Relaxed point defects in Sr2MgTeO6 (C2/m)

Each is one defect in a periodic cell, named by the atoms that it adds and removes. Nearby atoms may have rearranged, and its site needn't be the most stable one. Unless it was free, the lattice is the bulk crystal's, which may come from another functional.

One O vacancy (Mg8O47Sr16Te8), relaxed in r2SCANh:
79
Lattice="9.6657 -5.5809 0.002 9.6657 5.5809 0.002 3.1591 5.5809 9.1483" pbc="T T T"
O 6.557 -2.713 0.976
O 11.498 0.042 0.966
O 6.654 2.863 0.989
O 1.715 0.169 1.052
Sr 11.315 -2.691 1.198
Sr 6.445 -0.112 1.189
Sr 16.027 -0.057 1.216
O 9.017 1.583 1.226
Sr 11.277 2.815 1.182
O 9.012 -1.376 1.282
O 4.193 1.272 1.253
O 13.855 1.284 1.29
O 13.619 4.185 1.27
O 13.73 -1.418 1.373
O 8.923 4.307 1.418
Te 17.775 2.679 2.22
Te 3.194 0.018 2.289
Te 12.859 0.016 2.307
Te 8.042 2.821 2.297
O 7.157 1.379 3.201
O 11.977 1.426 3.235
O 11.861 -1.251 3.321
O 2.426 1.432 3.299
O 16.725 1.391 3.329
O 16.881 4.048 3.274
O 11.873 4.331 3.323
Sr 9.598 -0.019 3.384
Sr 4.83 2.74 3.422
Sr 14.551 2.766 3.392
O 7.06 4.056 3.363
O 14.311 5.485 3.538
Sr 9.683 5.609 3.529
O 14.242 -0.025 3.62
O 19.182 2.738 3.641
O 9.43 2.789 3.605
Mg 11.265 -2.764 4.61
Mg 6.453 -0.038 4.555
Mg 11.251 2.784 4.583
Mg 6.4 5.571 4.608
O 8.266 -0.017 5.547
O 13.078 2.807 5.541
O 3.426 2.883 5.535
O 8.239 5.611 5.557
Sr 12.848 0.003 5.727
Sr 8.005 2.818 5.72
Sr 17.678 2.804 5.66
Sr 12.868 5.552 5.69
O 5.71 1.459 5.812
O 10.61 1.305 5.88
O 15.418 4.107 5.881
O 10.505 4.199 5.918
O 10.626 6.868 5.869
O 15.335 1.404 5.951
O 5.756 4.156 5.964
O 20.233 4.2 6.014
Te 14.435 2.797 6.883
Te 9.61 5.6 6.877
Te 19.292 5.601 6.898
Te 14.455 8.363 6.857
O 8.684 1.421 7.774
O 13.522 4.18 7.812
O 8.717 7.014 7.794
O 13.482 7.002 7.764
O 13.433 1.507 7.919
O 8.617 4.308 7.873
O 18.308 4.322 7.92
O 13.524 9.683 7.896
Sr 11.173 2.845 7.986
Sr 6.404 5.622 8.041
Sr 16.054 5.599 7.978
Sr 11.211 8.312 8.013
O 15.808 2.787 8.212
O 10.974 5.577 8.206
O 15.811 8.278 8.187
O 20.644 5.671 8.281
Mg 17.659 2.796 9.148
Mg 12.832 5.601 9.136
Mg 17.635 8.36 9.137
Mg 12.843 11.087 9.081
